Relaxed structures: WS2 on MoSTe

In the stack, the two sheets are strained by up to about 3% to share a cell.

The stack (Mo12S38Te12W13), relaxed in r2SCAN+rVV10:
75
Lattice="11.5297 0 0 -5.7649 9.985 0 0 0 24.1781" pbc="T T F"
S 1.922 0 6.992
S 7.687 0 6.992
S -0.961 1.664 6.992
S 4.804 1.664 6.992
S 1.922 3.328 6.992
S 7.686 3.328 6.992
S -0.961 4.992 6.992
S 4.804 4.992 6.992
S -3.843 6.656 6.992
S 1.922 6.657 6.992
S -0.961 8.321 6.993
S 4.804 8.321 6.992
Mo 0 -0.001 8.466
Mo 5.765 0 8.468
Mo 2.883 1.663 8.467
Mo 8.647 1.665 8.467
Mo 0.001 3.329 8.467
Mo 5.765 3.329 8.468
Mo -2.882 4.993 8.468
Mo 2.883 4.993 8.468
Mo 0 6.657 8.468
Mo 5.764 6.656 8.468
Mo -2.882 8.32 8.467
Mo 2.882 8.321 8.467
Te 7.685 0.002 10.368
Te -0.96 1.666 10.363
Te 4.805 1.663 10.37
Te 1.924 3.326 10.367
Te 7.688 3.331 10.369
Te -0.958 4.994 10.368
Te 4.804 4.992 10.371
Te -3.844 6.656 10.37
Te 1.921 6.657 10.37
Te -0.961 8.32 10.371
Te 4.8 8.321 10.367
Te -3.844 9.982 10.366
S 2.084 0.686 14.064
S 10.509 1.449 14.066
S 7.404 2.216 14.061
S 4.301 2.988 14.058
S 1.194 3.756 14.062
S -1.91 4.521 14.059
S 6.519 5.29 14.058
S 3.415 6.058 14.058
S 0.309 6.826 14.058
S -2.794 7.596 14.057
S 5.634 8.363 14.062
S 2.53 9.128 14.06
S -0.576 9.901 14.056
W 0.31 0.17 15.617
W 8.735 0.937 15.615
W 5.631 1.707 15.615
W 2.527 2.476 15.615
W -0.578 3.242 15.616
W 7.848 4.01 15.615
W 4.745 4.779 15.614
W 1.64 5.546 15.615
W -1.464 6.314 15.614
W 6.963 7.082 15.615
W 3.858 7.85 15.615
W 0.754 8.619 15.614
W -2.35 9.388 15.614
S 2.084 0.683 17.17
S 10.509 1.45 17.171
S 7.406 2.218 17.17
S 4.301 2.987 17.17
S 1.197 3.754 17.17
S -1.907 4.521 17.17
S 6.518 5.289 17.17
S 3.414 6.059 17.169
S 0.31 6.827 17.169
S -2.794 7.595 17.169
S 5.631 8.363 17.17
S 2.527 9.132 17.17
S -0.577 9.9 17.169
